Relaxed structures: Sr2CaBN3

Films of Sr2CaBN3 with (110) faces were cut to different thicknesses. Each has the bulk's composition, and bare surfaces. Indices refer to the conventional cell of the ordered crystal (P4/mmm). The in-plane lattice was held at the bulk's, and all atoms relaxed.

Sr2CaBN3 (P4/mmm), relaxed in HSE06:
{"group": "P4/mmm", "cell": {"a": 3.704, "c": 8.446}, "sites": [["B", "1d", 0.5, 0.5, 0.5], ["Ca", "1c", 0.5, 0.5, 0], ["N", "1a", 0, 0, 0], ["N", "2h", 0.5, 0.5, 0.3409], ["Sr", "2g", 0, 0, 0.2831]]}

Sr2CaBN3 (P4/mmm), relaxed in PBEsol:
{"group": "P4/mmm", "cell": {"a": 3.685, "c": 8.309}, "sites": [["B", "1d", 0.5, 0.5, 0.5], ["Ca", "1c", 0.5, 0.5, 0], ["N", "1a", 0, 0, 0], ["N", "2h", 0.5, 0.5, 0.337], ["Sr", "2g", 0, 0, 0.2852]]}

The (110) surface of Sr2CaBN3 (P4/mmm), 5.2 Å film, relaxed in HSE06:
14
Lattice="8.4417 0 0 0 5.2394 0 0 0 15.6059" pbc="T T F"
Sr 2.363 2.62 6.433
Sr 6.079 2.62 6.433
B 4.221 0 6.536
N 2.869 0 6.574
N 5.573 0 6.574
Ca 0 0 6.672
N 0 2.62 6.652
Ca 0 2.62 8.934
N 0 0 8.954
N 2.869 2.62 9.032
N 5.573 2.62 9.032
B 4.221 2.62 9.07
Sr 2.363 0 9.173
Sr 6.079 0 9.173

The (110) surface of Sr2CaBN3 (P4/mmm), 5.2 Å film, relaxed in PBEsol:
14
Lattice="8.3089 0 0 0 5.2116 0 0 0 15.6059" pbc="T T F"
Sr 2.34 2.606 6.438
Sr 5.969 2.606 6.438
N 2.792 0 6.595
B 4.154 0 6.557
N 5.516 0 6.595
Ca 0 0 6.673
N 0 2.606 6.666
N 0 0 8.94
Ca 0 2.606 8.933
N 2.792 2.606 9.011
B 4.154 2.606 9.049
N 5.516 2.606 9.011
Sr 2.34 0 9.168
Sr 5.969 0 9.168

The (110) surface of Sr2CaBN3 (P4/mmm), 5.2 Å film, relaxed in r2SCAN:
14
Lattice="8.3783 0 0 0 5.2554 0 0 0 15.6059" pbc="T T F"
Sr 2.359 2.628 6.422
Sr 6.019 2.628 6.422
B 4.189 0 6.538
N 2.834 0 6.579
N 5.545 0 6.579
Ca 0 0 6.669
N 0 2.628 6.656
N 0 0 8.95
Ca 0 2.628 8.937
N 2.834 2.628 9.027
N 5.545 2.628 9.027
B 4.189 2.628 9.068
Sr 2.359 0 9.184
Sr 6.019 0 9.184

The (110) surface of Sr2CaBN3 (P4/mmm), 7.8 Å film, relaxed in HSE06:
21
Lattice="8.4417 0 0 0 5.2394 0 0 0 18.2119" pbc="T T F"
B 4.221 0 6.446
Sr 2.33 2.62 6.402
Sr 6.112 2.62 6.402
N 2.869 0 6.494
N 5.573 0 6.494
N 0 2.62 6.688
Ca 0 0 6.767
N 0 0 9.106
Sr 2.455 0 9.106
Sr 5.986 0 9.106
Ca 0 2.62 9.106
N 2.875 2.62 9.106
B 4.221 2.62 9.106
N 5.567 2.62 9.106
Ca 0 0 11.445
N 0 2.62 11.524
N 2.869 0 11.718
N 5.573 0 11.718
B 4.221 0 11.766
Sr 2.33 2.62 11.81
Sr 6.112 2.62 11.81

The (110) surface of Sr2CaBN3 (P4/mmm), 7.8 Å film, relaxed in PBEsol:
21
Lattice="8.3089 0 0 0 5.2116 0 0 0 18.2119" pbc="T T F"
Sr 2.312 2.606 6.42
Sr 5.997 2.606 6.42
N 2.793 0 6.513
B 4.154 0 6.466
N 5.516 0 6.513
N 0 2.606 6.713
Ca 0 0 6.772
N 0 0 9.106
Sr 2.426 0 9.106
Sr 5.883 0 9.106
Ca 0 2.606 9.106
N 2.798 2.606 9.106
B 4.154 2.606 9.106
N 5.511 2.606 9.106
Ca 0 0 11.44
N 0 2.606 11.499
N 2.793 0 11.699
B 4.154 0 11.746
N 5.516 0 11.699
Sr 2.312 2.606 11.792
Sr 5.997 2.606 11.792

The (110) surface of Sr2CaBN3 (P4/mmm), 7.8 Å film, relaxed in r2SCAN:
21
Lattice="8.3783 0 0 0 5.2554 0 0 0 18.2119" pbc="T T F"
B 4.189 0 6.442
Sr 2.329 2.628 6.391
Sr 6.05 2.628 6.391
N 2.834 0 6.492
N 5.544 0 6.492
N 0 2.628 6.694
Ca 0 0 6.76
N 0 0 9.106
Sr 2.448 0 9.106
Sr 5.93 0 9.106
Ca 0 2.628 9.106
N 2.839 2.628 9.106
B 4.189 2.628 9.106
N 5.539 2.628 9.106
Ca 0 0 11.452
N 0 2.628 11.518
N 2.834 0 11.72
N 5.544 0 11.72
B 4.189 0 11.77
Sr 2.329 2.628 11.821
Sr 6.05 2.628 11.821

The (110) surface of Sr2CaBN3 (P4/mmm), 10.4 Å film, relaxed in HSE06:
28
Lattice="8.4417 0 0 0 5.2394 0 0 0 20.8178" pbc="T T F"
Sr 2.322 2.62 6.389
Sr 6.119 2.62 6.389
N 2.869 0 6.499
B 4.221 0 6.453
N 5.573 0 6.499
N 0 2.62 6.719
Ca 0 0 6.786
B 4.221 2.62 9.041
N 0 0 9.119
Sr 2.427 0 9.1
Sr 6.014 0 9.1
Ca 0 2.62 9.148
N 2.876 2.62 9.051
N 5.565 2.62 9.051
Ca 0 0 11.67
N 0 2.62 11.699
Sr 2.427 2.62 11.718
Sr 6.014 2.62 11.718
N 2.876 0 11.766
B 4.221 0 11.777
N 5.565 0 11.766
Ca 0 2.62 14.032
N 0 0 14.099
N 2.869 2.62 14.319
N 5.573 2.62 14.319
Sr 2.322 0 14.429
Sr 6.119 0 14.429
B 4.221 2.62 14.365

The (110) surface of Sr2CaBN3 (P4/mmm), 10.4 Å film, relaxed in PBEsol:
28
Lattice="8.3089 0 0 0 5.2116 0 0 0 20.8178" pbc="T T F"
Sr 2.304 2.606 6.413
Sr 6.004 2.606 6.413
N 2.792 0 6.529
B 4.154 0 6.483
N 5.517 0 6.529
Ca 0 0 6.8
N 0 2.606 6.754
B 4.154 2.606 9.042
N 0 0 9.126
Sr 2.402 0 9.111
Sr 5.907 0 9.111
N 2.8 2.606 9.051
N 5.509 2.606 9.051
Ca 0 2.606 9.153
Ca 0 0 11.665
N 0 2.606 11.692
Sr 2.402 2.606 11.707
Sr 5.907 2.606 11.707
N 2.8 0 11.767
B 4.154 0 11.776
N 5.509 0 11.767
Ca 0 2.606 14.018
N 0 0 14.064
N 2.792 2.606 14.289
B 4.154 2.606 14.334
N 5.517 2.606 14.289
Sr 2.304 0 14.405
Sr 6.004 0 14.405

The (110) surface of Sr2CaBN3 (P4/mmm), 10.4 Å film, relaxed in r2SCAN:
28
Lattice="8.3783 0 0 0 5.2554 0 0 0 20.8178" pbc="T T F"
B 4.189 0 6.447
Sr 2.321 2.628 6.373
Sr 6.058 2.628 6.373
N 2.834 0 6.495
N 5.545 0 6.495
N 0 2.628 6.724
Ca 0 0 6.778
N 2.841 2.628 9.045
B 4.189 2.628 9.036
N 5.537 2.628 9.045
N 0 0 9.116
Sr 2.422 0 9.1
Sr 5.956 0 9.1
Ca 0 2.628 9.143
Ca 0 0 11.675
N 0 2.628 11.701
Sr 2.422 2.628 11.718
Sr 5.956 2.628 11.718
N 2.841 0 11.773
B 4.189 0 11.782
N 5.537 0 11.773
Ca 0 2.628 14.04
N 0 0 14.094
N 2.834 2.628 14.322
N 5.545 2.628 14.322
Sr 2.321 0 14.444
Sr 6.058 0 14.444
B 4.189 2.628 14.371

The (110) surface of Sr2CaBN3 (P4/mmm), 13.0 Å film, relaxed in HSE06:
35
Lattice="8.4417 0 0 0 5.2394 0 0 0 23.4237" pbc="T T F"
B 4.221 0 6.439
Sr 2.322 2.62 6.384
Sr 6.12 2.62 6.384
N 2.869 0 6.485
N 5.573 0 6.485
N 0 2.62 6.723
Ca 0 0 6.789
B 4.221 2.62 9.044
N 0 0 9.129
Sr 2.424 0 9.084
Sr 6.017 0 9.084
N 2.876 2.62 9.052
N 5.566 2.62 9.052
Ca 0 2.62 9.154
Ca 0 0 11.712
N 2.878 0 11.712
B 4.221 0 11.712
N 5.564 0 11.712
N 0 2.62 11.712
Sr 2.397 2.62 11.712
Sr 6.045 2.62 11.712
N 0 0 14.295
Sr 2.424 0 14.34
Sr 6.017 0 14.34
Ca 0 2.62 14.27
N 2.876 2.62 14.372
B 4.221 2.62 14.38
N 5.566 2.62 14.372
Ca 0 0 16.635
N 0 2.62 16.701
N 2.869 0 16.939
N 5.573 0 16.939
B 4.221 0 16.985
Sr 2.322 2.62 17.04
Sr 6.12 2.62 17.04

The (110) surface of Sr2CaBN3 (P4/mmm), 13.0 Å film, relaxed in PBEsol:
35
Lattice="8.3089 0 0 0 5.2116 0 0 0 23.4237" pbc="T T F"
Sr 2.304 2.606 6.415
Sr 6.005 2.606 6.415
N 2.792 0 6.518
B 4.154 0 6.473
N 5.517 0 6.518
Ca 0 0 6.809
N 0 2.606 6.765
N 0 0 9.145
Sr 2.399 0 9.099
Sr 5.91 0 9.099
N 2.799 2.606 9.061
B 4.154 2.606 9.054
N 5.51 2.606 9.061
Ca 0 2.606 9.167
Ca 0 0 11.712
N 2.801 0 11.712
B 4.154 0 11.712
N 5.508 0 11.712
N 0 2.606 11.712
Sr 2.376 2.606 11.712
Sr 5.933 2.606 11.712
N 0 0 14.279
Sr 2.399 0 14.325
Sr 5.91 0 14.325
Ca 0 2.606 14.256
N 2.799 2.606 14.363
B 4.154 2.606 14.369
N 5.51 2.606 14.363
Ca 0 0 16.615
N 0 2.606 16.658
N 2.792 0 16.906
N 5.517 0 16.906
B 4.154 0 16.951
Sr 2.304 2.606 17.009
Sr 6.005 2.606 17.009

The (110) surface of Sr2CaBN3 (P4/mmm), 13.0 Å film, relaxed in r2SCAN:
35
Lattice="8.3783 0 0 0 5.2554 0 0 0 23.4237" pbc="T T F"
B 4.189 0 6.426
Sr 2.32 2.628 6.365
Sr 6.058 2.628 6.365
N 2.833 0 6.474
N 5.545 0 6.474
N 0 2.628 6.723
Ca 0 0 6.776
N 2.841 2.628 9.042
B 4.189 2.628 9.036
N 5.538 2.628 9.042
N 0 0 9.124
Sr 2.42 0 9.078
Sr 5.959 0 9.078
Ca 0 2.628 9.146
Ca 0 0 11.712
N 2.843 0 11.712
B 4.189 0 11.712
N 5.536 0 11.712
N 0 2.628 11.712
Sr 2.394 2.628 11.712
Sr 5.984 2.628 11.712
N 0 0 14.3
Sr 2.42 0 14.346
Sr 5.959 0 14.346
Ca 0 2.628 14.277
N 2.841 2.628 14.381
B 4.189 2.628 14.388
N 5.538 2.628 14.381
Ca 0 0 16.648
N 0 2.628 16.7
N 2.833 0 16.949
N 5.545 0 16.949
B 4.189 0 16.998
Sr 2.32 2.628 17.058
Sr 6.058 2.628 17.058
